Relaxed surfaces of In6WO12 (R-3)

Miller indices refer to the conventional cell with roughly a = 9.5 Å, c = 8.9 Å. A slab's termination, or an adsorbate's site, needn't be the most stable one. Unless it was free, the lattice is the bulk crystal's, which may come from another functional.

A (0001) slab (24 In, 48 O and 4 W atoms), relaxed in r2SCAN:
76
Lattice="9.5173 0 0 4.7586 8.2422 0 0 0 25.8163" pbc="T T F"
O 1.631 0.023 7.377
O 8.682 1.401 7.377
O 3.964 6.818 7.377
O 10.709 3.964 7.825
O 7.595 5.229 7.825
O 10.248 7.292 7.825
W 0 0 8.191
In 8.739 3.414 8.297
In 11.708 5.862 8.297
In 8.104 7.209 8.297
In 6.1 0.838 8.721
In 2.435 2.541 8.721
In 5.742 4.863 8.721
O 3.857 1.018 8.861
O 6.707 2.831 8.861
O 3.712 4.393 8.861
O 10.152 1.545 9.48
O 5.779 6.92 9.48
O 12.62 8.02 9.48
O 8.757 4.065 10.376
O 11.135 5.552 10.376
O 8.659 6.868 10.376
O 5.862 1.093 10.886
O 2.775 2.619 10.886
O 5.64 4.53 10.886
In 3.855 0.716 11.194
In 6.969 2.981 11.194
In 3.451 4.545 11.194
W 9.517 5.495 11.469
In 10.358 2.03 11.587
In 6.096 6.499 11.587
In 12.097 7.955 11.587
O 1.982 0.187 11.975
O 8.364 1.623 11.975
O 3.93 6.432 11.975
O 10.4 4.16 12.493
O 7.92 5.398 12.493
O 10.232 6.927 12.493
O 4.044 1.316 13.324
O 6.356 2.844 13.324
O 3.876 4.083 13.324
O 10.346 1.81 13.841
O 5.912 6.619 13.841
O 12.294 8.055 13.841
In 2.179 0.287 14.229
In 8.18 1.744 14.229
In 3.918 6.212 14.229
W 4.759 2.747 14.347
In 10.825 3.697 14.622
In 7.307 5.261 14.622
In 10.42 7.526 14.622
O 8.636 3.713 14.931
O 11.501 5.623 14.931
O 8.414 7.149 14.931
O 5.617 1.375 15.44
O 3.141 2.691 15.44
O 5.518 4.177 15.44
O 1.656 0.222 16.336
O 8.497 1.323 16.336
O 4.123 6.697 16.336
O 10.564 3.849 16.955
O 7.569 5.411 16.955
O 10.419 7.224 16.955
In 8.534 3.379 17.096
In 11.841 5.702 17.096
In 8.176 7.404 17.096
In 6.172 1.033 17.52
In 2.568 2.381 17.52
In 5.537 4.828 17.52
W 0 0 17.625
O 4.028 0.95 17.992
O 6.68 3.014 17.992
O 3.567 4.279 17.992
O 10.312 1.424 18.44
O 5.594 6.842 18.44
O 12.645 8.219 18.44

A (21-31) slab (24 In, 48 O and 4 W atoms), relaxed in r2SCAN:
76
Lattice="6.2526 0 0 2.972 12.7227 0 0 0 27.2839" pbc="T T F"
O 5.868 4.293 7.397
O 5.157 9.048 8.37
O 4.906 12.712 8.478
O 2.115 7.35 8.604
O 5.357 1.81 8.72
O 1.586 2.877 8.762
W 6.183 3.64 8.946
In 3.269 1.551 9.033
In 5.828 10.834 9.182
In 6.389 7.509 9.296
In 2.89 5.571 9.411
In 3.031 12.717 9.367
In 3.308 8.801 9.548
O 4.25 3.993 9.565
O 6.899 5.32 9.662
O 7.244 12.262 9.748
O 4.486 7.004 10.031
O 3.877 10.776 10.133
O 7.212 9.375 10.198
O 3.169 1.787 11.101
O 6.293 3.238 11.16
O 0.067 0.272 11.481
O 2.817 5.394 11.507
O 2.9 8.583 11.713
In 4.142 3.556 11.845
O 6.651 7.264 11.841
In 4.263 0.106 12.007
In 4.242 6.917 12.139
In 1.277 1.751 12.205
In 7.135 5.038 12.192
W 7.267 9.015 12.194
In 3.855 11.011 12.276
O 5.552 9.642 12.407
O 7.947 10.851 12.459
O 5.132 5.088 12.914
O 5.334 12.598 12.87
O 2.136 3.36 13.124
O 4.867 1.963 13.292
O 7.638 8.716 13.991
O 4.116 7.319 14.16
O 7.373 5.591 14.37
O 3.89 10.804 14.414
O 7.53 12.551 14.824
O 0.701 1.037 14.877
In 5.37 12.391 15.008
W 5.238 1.665 15.09
In 2.011 3.762 15.145
In 5.37 5.641 15.091
In 4.975 8.928 15.079
In 8.242 10.573 15.277
O 5.855 3.416 15.443
In 2.111 7.124 15.438
O 3.353 2.096 15.57
O 3.436 5.285 15.777
O 6.186 10.407 15.803
O 6.212 7.441 16.124
O 3.084 8.892 16.183
O 5.293 1.305 17.086
O 5.348 12.626 17.151
O 1.767 3.676 17.253
O 8.234 11.14 17.536
O 5.606 5.359 17.622
In 2.945 1.878 17.736
O 2.003 6.686 17.719
In 3.362 5.108 17.873
In 6.193 10.685 17.917
In 6.116 3.171 17.988
In 3.396 12.567 18.102
W 6.322 7.04 18.338
In 2.984 9.128 18.251
O 4.666 7.802 18.522
O 7.148 8.869 18.564
O 4.137 3.329 18.68
O 4.319 10.69 18.806
O 1.096 1.631 18.914
O 6.637 6.386 19.887
